Relaxed structures from a DFT study of the reaction Si-Si + HCl → Si-Cl + H-Si of one molecule with one Si-Si bond in hydrogenated amorphous silicon carbide (SiC:H) with 42% H (modelled as Si40C44H60)

They can include metastable forms, forms that only their symmetry keeps from distorting, and reference structures, such as a clean host or a free molecule. Many lattices were held, and may come from another functional. Learned potentials proposed many of the starting structures, and made any amorphous part.

A cell of the film after the reaction (44 C, 1 Cl, 61 H and 40 Si atoms), relaxed in r2SCAN+rVV10:
146
Lattice="11.5108 0.0147 0.3365 0.017 11.3964 0.351 0.337 0.3487 11.2962" pbc="T T T"
H 0.687 6.448 0.223
C 2.876 0.739 0.331
H 7.404 1.182 0.341
Si 1.105 1.427 0.377
H 5.076 4.225 0.433
H 6.643 8.014 0.519
H 8.931 6.132 0.592
C 11.149 0.282 0.94
C 8.021 0.442 0.9
Si 10.345 8.027 0.932
C 4.523 3.478 1.019
H 5.305 10.146 1.101
Si 9.602 1.433 1.183
H 6.918 5.342 1.401
H 3.684 3.999 1.492
C 9.438 6.523 1.484
Si 1.674 8.881 1.683
H 5.193 3.112 1.799
H 10.192 5.767 1.755
C 1.013 2.496 1.915
H 1.761 3.3 1.969
C 5.239 10.481 2.144
H 1.902 5.672 2.175
Si 6.737 0.106 2.284
H 4.696 6.641 2.254
Si 3.552 11.388 2.299
H 11.545 2.989 2.372
H 6.683 8.41 2.359
C 11.221 8.859 2.407
H 6.246 1.498 2.519
H 7.757 4.234 2.468
C 7.167 5.162 2.456
H 9.656 1.95 2.582
Si 2.306 7.012 2.685
H 8.266 8.961 2.756
Si 11.014 10.642 2.808
Si 8.285 6.607 2.915
C 2.753 9.816 2.921
H 6.233 4.973 2.977
C 4.173 7.154 3.078
C 7.466 8.281 3.112
H 3.723 2.222 3.157
Si 4.423 9.064 3.198
C 3.284 1.231 3.313
H 9.629 10.843 3.288
Si 1.428 1.435 3.473
H 11.348 4.915 3.79
C 0.61 11.118 3.972
H 3.706 0.846 4.249
H 4.082 4.759 4.25
C 1.216 7.684 4.167
Si 10.861 8.05 4.183
H 1.861 5.024 4.276
H 0.493 3.422 4.446
C 9.362 6.616 4.444
C 7.304 10.957 4.355
Si 1.793 9.655 4.477
H 8.346 11.245 4.492
H 6.693 0.194 4.681
H 8.451 3.756 4.744
Si 4.49 6.133 4.666
Si 6.916 9.156 4.711
C 1.021 2.595 4.922
H 9.867 2.739 4.95
H 6.434 4.738 4.896
Si 10.419 5.209 4.923
C 5.071 9.197 4.934
H 9.768 0.383 5.051
H 2.011 3 5.199
Si 1.584 6.162 5.178
C 9.397 3.666 5.294
C 6.249 5.719 5.35
H 4.81 8.23 5.39
Si 10.985 10.971 5.714
H 4.56 0.293 5.767
Si 7.946 6.537 5.791
C 10.575 9.112 5.753
C 3.177 6.57 6.046
C 7.552 8.274 6.266
Si 4.412 10.232 6.331
H 5.934 5.439 6.369
C 11.468 5.879 6.382
C 2.518 9.802 6.388
Si 0.281 2.096 6.547
H 8.251 11.423 6.509
Cl 3.911 2.848 6.795
H 3.406 5.82 6.821
Si 9.061 9.098 6.885
C 11.516 0.306 7.017
Si 11.391 7.743 6.969
Si 2.322 8.013 6.99
Si 9.081 3.751 7.128
H 1.57 2.36 7.352
C 8.391 5.503 7.38
C 8.466 10.846 7.411
H 5.388 7.097 7.513
H 8.053 2.786 7.606
H 7.375 5.23 7.726
Si 6.372 8.183 7.726
H 1.669 4.546 7.755
Si 1.57 10.822 7.838
H 3.87 0.35 7.927
H 6.39 1.009 7.931
C 10.734 3.29 7.946
Si 11.734 4.874 7.918
C 5.492 9.815 7.857
C 10.005 8.028 8.212
Si 6.879 11.002 8.416
Si 9.965 11.338 8.395
C 2.923 0.373 8.478
Si 2.494 2.185 8.676
Si 8.862 6.68 8.766
C 2.739 7.758 8.794
H 4.853 9.784 8.751
H 2.587 6.685 8.986
H 3.808 7.941 8.954
H 4.179 4.011 9.13
H 11.394 5.671 9.121
C 7.321 7.617 9.277
Si 10.441 9.385 9.411
C 0.682 10.036 9.352
C 9.959 0.835 9.643
Si 10.717 2.549 9.715
C 3.461 3.417 9.7
C 0.981 1.981 9.816
H 6.637 6.898 9.759
H 9.329 5.908 9.951
Si 1.718 8.679 10.061
H 2.726 4.092 10.166
C 7.262 10.619 10.191
H 11.518 6.96 10.439
H 4.827 10.946 10.455
H 5.593 1.905 10.558
Si 7.722 8.861 10.626
Si 3.391 11.183 10.617
Si 11.643 11.662 10.704
H 6.42 11.001 10.768
C 0.527 7.534 10.872
Si 8.82 11.182 11.03
Si 4.336 2.52 11.087
H 8.932 3.612 11.137
C 9.527 9.361 11.074
C 9.971 3.278 11.271
C 2.776 9.54 11.29
H 3.709 8.966 11.457
H 10.541 4.121 11.68

A cell of the film after the gas was taken out (44 C, 60 H and 40 Si atoms), relaxed in r2SCAN+rVV10:
144
Lattice="11.5108 0.0147 0.3365 0.017 11.3964 0.351 0.337 0.3487 11.2962" pbc="T T T"
C 2.822 0.759 0.3
H 0.626 6.443 0.293
H 7.364 1.201 0.384
Si 1.055 1.433 0.459
H 10.149 3.783 0.463
H 6.577 8.017 0.548
C 4.121 3.704 0.605
H 8.882 6.152 0.63
H 3.189 4.269 0.719
C 7.971 0.454 0.944
C 11.091 0.293 1.027
Si 10.297 8.041 0.987
H 5.301 10.117 1.121
Si 9.546 1.445 1.255
H 6.882 5.324 1.437
C 9.387 6.532 1.528
H 4.536 3.512 1.599
Si 1.634 8.89 1.721
H 10.14 5.773 1.792
C 0.991 2.494 2.013
H 1.729 3.309 2.045
H 1.863 5.681 2.227
C 5.203 10.478 2.152
Si 6.678 0.125 2.309
H 4.659 6.662 2.294
Si 3.526 11.404 2.271
H 6.654 8.425 2.396
H 6.16 1.517 2.517
H 11.517 2.972 2.482
H 7.702 4.231 2.536
C 7.115 5.16 2.499
C 11.184 8.875 2.458
H 9.582 1.954 2.658
Si 2.268 7.023 2.726
H 8.239 8.962 2.806
C 2.714 9.843 2.942
Si 10.975 10.654 2.889
H 6.173 4.982 3.009
Si 8.241 6.609 2.96
H 3.721 2.235 3.111
C 4.137 7.169 3.121
C 7.43 8.29 3.156
Si 4.381 9.087 3.227
C 3.3 1.24 3.295
H 9.594 10.829 3.39
Si 1.451 1.443 3.562
H 11.355 4.934 3.835
C 0.594 11.142 4.039
H 3.788 0.846 4.195
C 1.189 7.7 4.207
Si 10.831 8.063 4.23
H 4.066 4.768 4.314
H 1.841 5.046 4.319
C 7.248 10.984 4.386
C 9.335 6.614 4.482
Si 1.762 9.667 4.512
H 8.285 11.293 4.526
H 6.626 0.207 4.716
H 0.576 3.393 4.657
Si 4.468 6.158 4.708
Si 6.88 9.175 4.747
H 8.505 3.682 4.777
H 6.421 4.758 4.931
H 9.966 2.731 5.041
Si 10.413 5.213 4.96
C 5.031 9.229 4.965
H 9.742 0.402 5.101
C 1.185 2.585 5.074
H 2.175 3.045 5.212
Si 1.553 6.182 5.22
C 9.446 3.646 5.341
C 6.229 5.734 5.393
H 4.762 8.263 5.423
H 4.484 0.316 5.833
Si 7.935 6.546 5.834
C 10.549 9.134 5.796
Si 10.966 11.011 5.784
C 3.155 6.578 6.088
C 7.525 8.288 6.301
H 5.921 5.46 6.415
C 11.443 5.897 6.426
C 2.48 9.787 6.412
Si 4.361 10.24 6.377
H 8.225 11.446 6.549
Si 0.553 2.105 6.793
H 3.383 5.84 6.875
Si 9.033 9.12 6.923
Si 11.357 7.759 7.012
Si 2.288 8.015 7.03
C 11.508 0.319 7.082
Si 9.134 3.748 7.173
C 8.391 5.501 7.412
H 5.353 7.115 7.545
C 8.438 10.869 7.452
H 8.094 2.789 7.648
H 1.681 4.579 7.744
H 7.383 5.208 7.761
Si 6.344 8.195 7.758
H 3.758 0.392 7.936
C 5.458 9.829 7.889
Si 1.497 10.756 7.874
H 6.348 1.019 7.967
C 10.768 3.314 8.029
Si 11.737 4.903 7.971
C 9.969 8.048 8.253
H 4.426 3.076 8.446
Si 9.943 11.368 8.439
C 2.814 0.291 8.489
Si 6.849 11.01 8.45
Si 2.142 2.046 8.593
Si 8.839 6.688 8.799
C 2.689 7.762 8.838
H 4.822 9.801 8.785
H 2.53 6.689 9.024
H 3.757 7.943 9.014
C 3.594 3.098 9.164
H 11.465 5.747 9.159
H 3.288 4.146 9.282
C 7.288 7.619 9.309
C 0.618 10.029 9.428
Si 10.383 9.402 9.465
C 9.9 0.854 9.696
Si 10.648 2.579 9.789
H 6.602 6.899 9.787
C 0.883 2.005 9.941
H 9.318 5.92 9.983
Si 1.663 8.671 10.115
C 7.212 10.624 10.226
H 11.459 6.96 10.508
H 4.768 10.966 10.465
Si 3.323 11.166 10.616
H 5.595 1.913 10.676
Si 7.674 8.865 10.666
H 6.358 10.998 10.792
Si 11.565 11.674 10.791
Si 4.234 2.507 10.865
C 0.477 7.531 10.937
C 9.469 9.369 11.128
Si 8.763 11.193 11.074
H 8.866 3.637 11.239
C 2.738 9.532 11.328
C 9.904 3.295 11.352
H 5.167 4.7 11.368
H 3.671 8.959 11.496

A cell of the film after the reaction (44 C, 1 Cl, 61 H and 40 Si atoms), relaxed in r2SCAN+rVV10:
146
Lattice="11.3069 0.6532 0.2007 0.643 11.8084 0.0345 0.1989 0.0314 11.1319" pbc="T T T"
H 3.024 6.939 0.075
C 1.918 6.957 0.075
Si 8.91 5.308 0.331
H 3.075 10.444 0.449
C 4.103 2.882 0.506
H 11.117 6.165 0.567
C 10.347 12.237 0.552
H 1.453 3.754 0.719
H 3.708 1.898 0.758
Si 9.111 2.2 0.819
C 7.202 2.307 0.774
H 1.612 6.19 0.789
Si 5.632 5.553 0.88
H 5.406 7.026 0.862
Si 1.468 8.619 0.893
C 10.866 9.341 1.048
Si 6.582 0.619 1.226
C 10.285 6.141 1.281
C 7.376 5.18 1.595
H 5.584 10.329 1.617
C 1.833 3.998 1.716
Si 3.683 4.312 1.652
H 5.247 0.748 1.831
C 8.214 8.297 1.837
Si 10.097 7.883 2.029
Si 10.095 10.985 1.997
H 10.611 5.492 2.097
H 3.023 1.029 2.17
H 1.252 4.78 2.186
H 1.736 3.092 2.332
Si 7.472 3.406 2.278
C 8.247 11.456 2.52
C 9.272 2.891 2.552
C 2.151 8.781 2.6
H 10.051 3.647 2.665
Si 7.592 6.696 2.664
H 5.048 9.09 2.697
H 2.547 9.799 2.716
C 5.646 10.003 2.665
H 2.941 8.058 2.815
H 4.292 3.861 2.991
Si 7.521 9.762 2.985
C 3.405 1.073 3.19
H 0.541 6.319 3.261
H 9.363 2.17 3.366
H 5.344 6.044 3.473
Si 4.601 2.471 3.603
C 6.486 2.529 3.581
H 8.735 6.413 3.586
Cl 3.067 5.854 3.713
C 6.078 6.819 3.719
H 5.524 7.753 3.679
H 2.538 1.246 3.85
C 11.047 7.678 3.75
Si 0.759 8.625 3.801
C 10.911 10.743 3.758
Si 4.868 11.27 3.828
Si 7.121 0.766 4.038
H 11.519 11.635 4
H 8.032 4.892 4.547
H 3.834 10.557 4.631
C 8.073 9.669 4.888
C 6.19 11.923 4.946
H 1.295 4.599 5.091
H 9.319 1.342 5.161
H 1.314 8.753 5.177
Si 9.662 10.726 5.204
C 8.475 0.667 5.345
C 4.494 3.1 5.293
Si 6.38 3.357 5.277
H 1.199 2.887 5.522
C 7.447 4.862 5.483
Si 6.631 6.542 5.456
Si 10.451 7.215 5.585
Si 8.337 8.054 5.826
C 1.466 3.882 5.903
Si 6.759 10.514 6.018
Si 4.947 1.431 6.114
H 9.486 3.378 6.125
H 2.615 0.866 6.319
Si 3.269 3.991 6.342
H 11.536 7.912 6.321
H 5.663 9.526 6.269
H 5.517 6.673 6.426
H 3.62 5.402 6.615
C 6.564 2.146 6.653
Si 8.811 4.561 6.743
C 3.475 0.686 6.981
H 10.94 9.55 7.001
C 10.227 10.378 6.989
H 0.781 11.776 6.999
Si 7.812 0.877 7.108
C 10.156 5.858 7.063
H 4.225 11.411 7.095
H 11.117 2.555 7.309
Si 0.388 4.219 7.4
H 2.664 7.973 7.513
H 3.396 3.309 7.663
C 8.367 8.194 7.698
C 7.439 11.188 7.677
H 5.506 4.325 7.772
H 3.208 1.08 7.961
Si 11.069 11.702 8.005
Si 6.437 3.203 8.07
H 7.387 7.958 8.125
Si 8.759 9.903 8.128
C 11.104 3.197 8.193
H 11.524 8.469 8.241
H 6.537 6.297 8.289
C 8.072 4.042 8.38
Si 9.662 7.062 8.543
H 3.197 10.619 8.462
C 2.762 7.92 8.609
C 9.021 1.039 8.683
H 0.559 2.125 8.665
H 3.819 7.691 8.819
H 2.32 4.251 8.943
C 1.415 4.87 8.901
H 4.625 2.239 9.059
Si 9.46 2.954 9.063
C 11.215 7.951 9.163
Si 2.379 9.673 9.238
Si 6.491 11.972 9.217
C 5.687 2.031 9.27
Si 7.299 5.519 9.288
H 5.147 11.349 9.324
Si 1.601 6.665 9.398
C 11.886 10.838 9.415
H 0.796 4.513 9.745
H 5.027 4.891 9.819
C 9.144 9.829 9.969
C 8.616 6.583 10.115
Si 10.872 9.429 10.231
H 0.895 0.835 10.269
Si 9.202 11.693 10.31
C 5.974 4.781 10.371
Si 0.942 11.317 10.646
H 6.733 8.607 10.695
Si 5.984 2.929 10.848
H 3.71 3.211 10.752
C 9.8 3.619 10.82
C 7.381 11.619 10.791
H 10.893 3.744 10.888
Si 8.184 8.384 10.958
H 7.199 10.563 10.99
C 2.363 10.125 11.085

A cell of the film with the gas or its products, at a minimum along the reaction's path (44 C, 1 Cl, 61 H and 40 Si atoms), relaxed in r2SCAN+rVV10:
146
Lattice="11.4474 0.0899 0.2457 0.0923 10.924 -0.1013 0.2457 -0.1011 11.2469" pbc="T T T"
H 2.908 6.248 0.01
Si 8.51 6.367 0.123
C 1.913 2.471 0.212
Si 9.548 3.369 0.194
Si 3.051 0.956 0.301
H 6.269 9.403 0.401
H 2.808 9.469 0.394
C 2.15 10.349 0.439
C 3.367 5.401 0.538
H 5.358 0.518 1.05
C 9.472 5.032 1.046
Si 5.14 5.868 1.017
C 8.601 8.071 1.007
Si 10.455 8.654 1.014
C 10.571 2.042 1.084
H 7.338 2.727 1.09
H 10.478 5.425 1.247
H 4.869 7.294 1.266
H 11.264 7.473 1.424
C 4.466 0.925 1.544
H 2.882 5.387 1.528
Si 9.528 0.536 1.565
Si 0.726 2.475 1.721
H 5.318 3.668 1.855
H 4.734 1.891 1.976
H 9.016 4.836 2.029
Si 1.201 10.327 2.038
H 1.892 7.999 2.189
H 7.065 9.98 2.192
C 10.778 10.098 2.184
H 4.232 0.246 2.373
H 7.232 1.059 2.42
H 0.683 3.804 2.391
C 5.558 4.61 2.374
H 6.645 4.577 2.529
H 5.439 8.097 2.667
Si 7.698 8.745 2.689
C 2.067 8.862 2.846
H 3.145 9.065 2.825
C 1.289 1.123 2.884
C 8.234 1.131 2.856
H 6.451 6.689 2.852
H 8.458 2.2 2.958
H 2.34 1.329 3.122
C 6.264 7.686 3.251
H 10.7 7.885 3.553
H 8.593 6.175 3.665
H 0.742 1.192 3.829
H 3.328 5.138 3.793
H 1.813 8.577 3.864
Si 10.433 9.304 3.876
H 4.342 2.045 4.043
Si 4.686 4.559 4.032
H 7.849 3.538 4.091
H 0.761 6.843 4.1
H 10.566 4.364 4.161
C 8.632 9.385 4.228
Si 8.252 0.421 4.609
H 10.529 1.501 4.614
H 5.259 9.8 4.604
C 4.529 2.825 4.788
C 8.72 6.261 4.753
Si 5.556 7.389 4.967
H 4.146 7.879 5.045
C 0.384 6.512 5.066
C 7.676 3.515 5.173
Si 10.413 5.43 5.204
H 0.875 9.893 5.164
Cl 2.957 10.714 5.21
C 5.564 5.582 5.325
H 2.173 0.906 5.402
C 9.808 1.363 5.425
H 1.921 2.362 5.495
Si 8.413 7.957 5.51
Si 7.385 5.279 5.635
H 1.171 5.939 5.559
C 11.294 9.646 5.55
Si 6.135 2.525 5.707
C 6.725 0.733 5.814
H 2.691 5.257 5.848
Si 5.897 9.974 5.935
Si 3.196 2.836 6.157
Si 9.185 3.008 6.163
C 6.675 8.207 6.213
H 8.187 9.959 6.314
Si 11.323 8 6.48
C 3.056 4.607 6.644
Si 10.378 10.938 6.561
C 10.239 4.548 6.858
Si 4.826 5.024 6.98
C 9.557 7.727 7.02
C 8.719 10.397 7.143
H 0.84 2.761 7.358
C 5.737 3.382 7.391
H 4.281 8.924 7.382
Si 7.524 0.913 7.524
H 2.457 4.75 7.541
C 7.605 5.66 7.517
H 1.661 6.899 7.54
C 4.852 9.854 7.463
H 4.131 10.651 7.598
C 8.459 2.518 7.732
C 3.378 1.911 7.83
Si 9.357 6.035 7.834
C 0.936 7.691 7.763
H 2.891 0.936 7.853
Si 6.59 7.262 7.908
H 1.533 8.594 7.956
H 4.028 7.068 8.096
Si 7.297 3.939 8.205
Si 11.435 3.914 8.18
C 4.922 6.444 8.222
Si 8.874 8.971 8.246
H 0.391 0.633 8.282
C 10.803 0.398 8.418
H 0.818 4.964 8.368
H 2.722 2.542 8.454
Si 5.076 2.191 8.691
Si 9.675 1.832 8.937
Si 5.899 9.937 9.01
H 2.059 10.119 8.981
C 6.443 0.795 9.062
H 4.866 6.043 9.242
C 7.28 8.592 9.176
H 2.683 4.25 9.525
C 9.908 6.316 9.683
Si 11.565 7.392 9.671
Si 10.186 10.081 9.687
C 10.826 3.033 9.798
H 10.402 5.362 9.932
H 4.988 9.659 10.148
H 3.866 0.716 10.186
H 1.084 6.458 10.19
Si 1.28 10.261 10.243
Si 7.949 1.157 10.301
H 6.598 6.363 10.27
C 5.023 3.096 10.352
Si 6.773 3.941 10.428
Si 0.542 1.724 10.556
C 11.404 9.024 10.58
Si 3.3 3.765 10.786
Si 7.85 9.069 11.046
H 5.217 2.291 11.072
C 6.898 5.701 11.094
C 8.929 10.664 11.066
C 7.943 2.752 11.305

A cell of the film after the reaction (44 C, 1 Cl, 61 H and 40 Si atoms), relaxed in r2SCAN+rVV10:
146
Lattice="11.4474 0.0899 0.2457 0.0923 10.924 -0.1013 0.2457 -0.1011 11.2469" pbc="T T T"
Si 2.939 1.022 0.143
C 1.889 2.595 0.17
Si 9.499 3.423 0.179
H 6.31 9.515 0.315
C 2.206 10.325 0.419
C 3.36 5.452 0.481
H 3.101 9.749 0.712
H 5.282 0.649 0.877
C 10.592 2.114 1.046
H 7.282 2.754 1.038
C 9.408 5.083 1.018
Si 5.12 5.92 0.955
C 8.595 8.102 0.952
Si 10.459 8.619 1.014
H 10.412 5.48 1.219
H 4.853 7.344 1.222
C 4.376 1.019 1.377
Si 9.578 0.571 1.493
H 2.863 5.414 1.463
H 11.245 7.455 1.512
Si 0.747 2.536 1.719
H 4.603 1.994 1.812
H 5.364 3.716 1.752
H 8.948 4.9 2.002
Si 1.222 10.373 2.006
H 7.109 10.047 2.131
C 10.817 10.122 2.124
H 4.183 0.329 2.207
C 5.577 4.655 2.288
H 2.178 8.123 2.323
H 7.286 1.102 2.37
H 0.694 3.851 2.412
H 6.664 4.649 2.445
H 5.472 8.191 2.579
Si 7.73 8.807 2.63
H 6.469 6.77 2.741
C 8.295 1.175 2.792
C 1.332 1.161 2.852
H 8.522 2.244 2.883
C 2.154 9.028 2.947
H 3.194 9.373 3.032
H 2.389 1.351 3.083
C 6.283 7.757 3.166
H 10.736 7.962 3.543
H 8.625 6.228 3.58
H 3.332 5.111 3.694
H 0.818 1.215 3.815
H 4.447 2.048 3.919
Si 4.704 4.565 3.936
H 0.706 6.915 3.946
H 1.842 8.731 3.944
Si 10.489 9.376 3.855
H 7.9 3.568 4.016
H 10.57 4.388 4.111
C 8.681 9.446 4.173
H 5.156 9.957 4.531
Si 8.317 0.48 4.551
H 10.607 1.552 4.597
C 4.59 2.823 4.68
C 8.739 6.312 4.67
C 0.401 6.572 4.931
Si 5.561 7.422 4.867
H 4.156 7.92 4.951
C 7.718 3.56 5.097
Si 10.431 5.479 5.129
C 5.57 5.612 5.218
H 0.957 9.991 5.191
C 9.864 1.412 5.387
H 1.989 2.226 5.371
H 1.234 6.015 5.362
Si 8.43 8.006 5.429
Si 7.392 5.322 5.536
Si 6.181 2.566 5.624
C 11.378 9.71 5.561
C 6.794 0.784 5.733
H 2.682 5.24 5.733
Si 5.94 10.05 5.802
Si 3.208 2.792 6.01
Si 9.218 3.06 6.106
C 6.682 8.26 6.092
H 8.224 9.99 6.295
Si 11.342 8.006 6.428
C 3.065 4.576 6.508
Si 10.33 0.076 6.651
C 10.258 4.619 6.801
Si 4.821 5.048 6.872
C 9.56 7.772 6.938
C 8.762 10.446 7.113
H 4.328 9.056 7.231
H 0.717 2.681 7.281
C 5.761 3.424 7.302
C 4.929 9.963 7.319
H 2.462 4.695 7.408
C 7.586 5.707 7.408
H 0.914 6.263 7.396
H 4.249 10.797 7.424
Si 7.559 0.962 7.461
C 3.418 1.947 7.715
C 8.487 2.572 7.674
Si 9.321 6.08 7.743
C 0.79 7.303 7.716
H 2.915 0.987 7.774
Si 6.588 7.319 7.801
H 1.818 7.649 7.833
H 4.024 7.137 7.916
Si 11.414 3.909 8.115
Si 7.306 3.99 8.128
C 4.906 6.505 8.089
Si 8.933 9.011 8.205
H 0.404 0.707 8.266
H 2.755 2.603 8.307
C 10.825 0.463 8.412
H 0.934 4.8 8.361
Cl 2.241 9.885 8.492
Si 5.09 2.242 8.598
Si 9.678 1.878 8.908
Si 5.926 9.999 8.902
C 6.467 0.85 8.994
H 4.809 6.14 9.12
C 7.304 8.645 9.092
H 2.704 4.307 9.45
C 9.754 6.28 9.613
Si 11.422 7.21 9.653
Si 10.33 10.075 9.656
C 10.764 3.143 9.764
H 10.183 5.282 9.819
H 0.843 0.667 10.017
H 3.736 0.793 10.028
H 4.986 9.706 10.016
Si 7.969 1.185 10.249
H 0.865 6.222 10.206
H 6.567 6.392 10.182
C 5.019 3.136 10.265
Si 6.762 3.976 10.357
H 2.561 7.876 10.391
Si 1.789 9.143 10.358
Si 0.527 2.005 10.528
C 11.436 8.858 10.565
Si 3.316 3.833 10.717
H 5.207 2.322 10.974
C 6.853 5.742 11.021
Si 7.887 9.126 10.969
C 9.009 10.691 10.991
H 3.145 6.198 11.206
C 7.916 2.777 11.263
Si 8.688 6.293 11.313

A cell of the film with the gas or its products, at a minimum along the reaction's path (44 C, 1 Cl, 61 H and 40 Si atoms), relaxed in r2SCAN+rVV10:
146
Lattice="10.943 0.0954 0.0464 0.0958 11.2304 -0.11 0.0471 -0.1086 11.5707" pbc="T T T"
C 7.869 3.947 0.032
Si 8.368 5.747 0.025
H 0.722 7.325 -0.003
H 3.06 1.066 0.143
H 7.132 7.872 0.094
C 6.852 6.816 0.197
H 5.596 11.008 0.214
Si 4.002 4.332 0.351
H 10.083 9.668 0.353
C 10.851 10.431 0.521
Si 1.579 9.514 0.674
Si 3.048 6.862 0.819
C 1.374 7.668 0.804
H 2.761 3.817 1.006
H 7.904 10.435 0.95
H 10.571 5.95 1.084
C 4.465 8.048 1.141
H 10.59 10.977 1.436
C 6.991 1.778 1.457
C 9.549 5.906 1.477
H 6.056 1.215 1.576
C 5.32 4.798 1.645
Si 6.901 3.695 1.653
Si 5.804 6.729 1.713
H 0.894 7.393 1.746
H 0.335 2.865 1.771
C 10.179 2.97 1.782
H 2.896 11.174 1.931
H 2.971 5.92 1.972
H 9.368 6.868 1.958
Cl 7.764 9.767 2.103
C 2.498 10.176 2.155
H 7.619 1.415 2.284
H 9.835 2.056 2.283
H 4.84 4.499 2.586
Si 3.845 8.972 2.623
Si 9.531 4.491 2.705
H 10.256 8.46 2.752
H 7.655 7.532 3.035
H 1.831 10.294 3.018
C 7.763 4.195 3.284
H 3.124 7.855 3.338
H 4.666 1.052 3.355
C 6.682 7.144 3.369
H 9.345 0.113 3.809
H 10.462 4.768 3.838
C 10.453 8.148 3.779
H 7.803 3.284 3.91
H 10.256 7.081 3.886
H 0.584 8.2 3.926
C 4.962 9.636 3.911
H 4.6 5.544 3.982
H 0.174 10.834 3.963
H 2.151 1.408 4.104
H 5.3 2.718 4.305
Si 6.987 5.603 4.35
H 7.524 0.419 4.382
Si 5.097 0.178 4.475
C 10.124 10.986 4.475
Si 6.198 8.478 4.664
C 5.166 5.332 4.9
Si 9.61 9.272 4.99
H 2.645 3.672 5.066
C 6.781 0.598 5.166
H 9.224 5.783 5.204
H 2.45 9.007 5.303
H 6.834 1.657 5.427
Si 4.955 3.589 5.447
H 2.899 6.632 5.361
Si 3.86 9.476 5.45
C 7.772 9.108 5.484
Si 2.496 1.377 5.557
H 9.822 2.266 5.578
C 8.273 5.936 5.735
H 0.985 5.763 5.832
C 3.828 0.114 5.885
C 3.119 3.158 5.932
Si 10.151 0.892 6.05
H 0.275 4.173 6.064
Si 4.203 6.456 6.065
H 1.316 10.817 6.084
C 4.995 8.131 6.216
C 1.041 0.64 6.492
Si 7.409 10.725 6.485
C 0.802 4.984 6.58
Si 8.402 7.707 6.612
C 10.096 8.646 6.707
C 6.25 3.645 6.806
H 11.036 8.089 6.755
Si 7.922 4.548 7.031
H 6.486 2.645 7.179
H 9.988 3.088 7.35
Si 2.401 4.311 7.3
H 0.128 5.385 7.345
C 8.945 0.274 7.426
H 5.293 1.615 7.48
Si 4.515 0.385 7.568
C 3.795 5.55 7.658
C 5.972 10.383 7.793
Si 5.726 8.481 7.933
C 9.103 3.296 7.959
H 1.364 7.098 7.978
H 2.806 9.421 8.024
Si 9.923 9.977 8.076
Si 5.114 4.298 8.165
C 7.456 7.756 8.243
Si 1.369 0.636 8.318
Si 8.678 1.63 8.806
H 0.528 1.751 8.789
H 9.513 3.904 8.774
Si 7.717 5.961 8.79
C 3.216 0.855 8.908
C 1.675 7.31 9.005
C 0.514 10.418 8.993
C 2.14 3.676 9.061
Si 3.397 6.563 9.209
Si 1.88 9.155 9.191
Si 3.728 2.697 9.318
H 1.215 3.145 9.257
Si 8.186 9.147 9.393
C 6.262 4.936 9.471
C 4.838 7.768 9.475
Si 6.549 10.903 9.475
C 7.022 1.509 9.723
H 2.1 4.579 9.681
H 10 5.355 9.716
H 0.942 6.843 9.667
H 9.605 7.056 9.93
C 9.188 6.045 9.953
Si 6.519 3.29 10.366
Si 5.56 6.304 10.488
Si 3.459 0.038 10.61
C 9.543 1.447 10.573
H 8.609 8.661 10.731
Si 10.934 0.235 10.752
C 2.728 9.611 10.757
C 5.285 10.56 10.805
C 4.761 2.867 10.912
C 3.772 5.786 10.932
H 1.202 0.973 10.966
H 10.646 3.963 10.963
Si 4.468 8.868 10.986
Si 7.867 1.097 11.365
H 7.965 10.83 11.41
H 4.769 1.977 11.546
Si 9.668 3.026 11.568
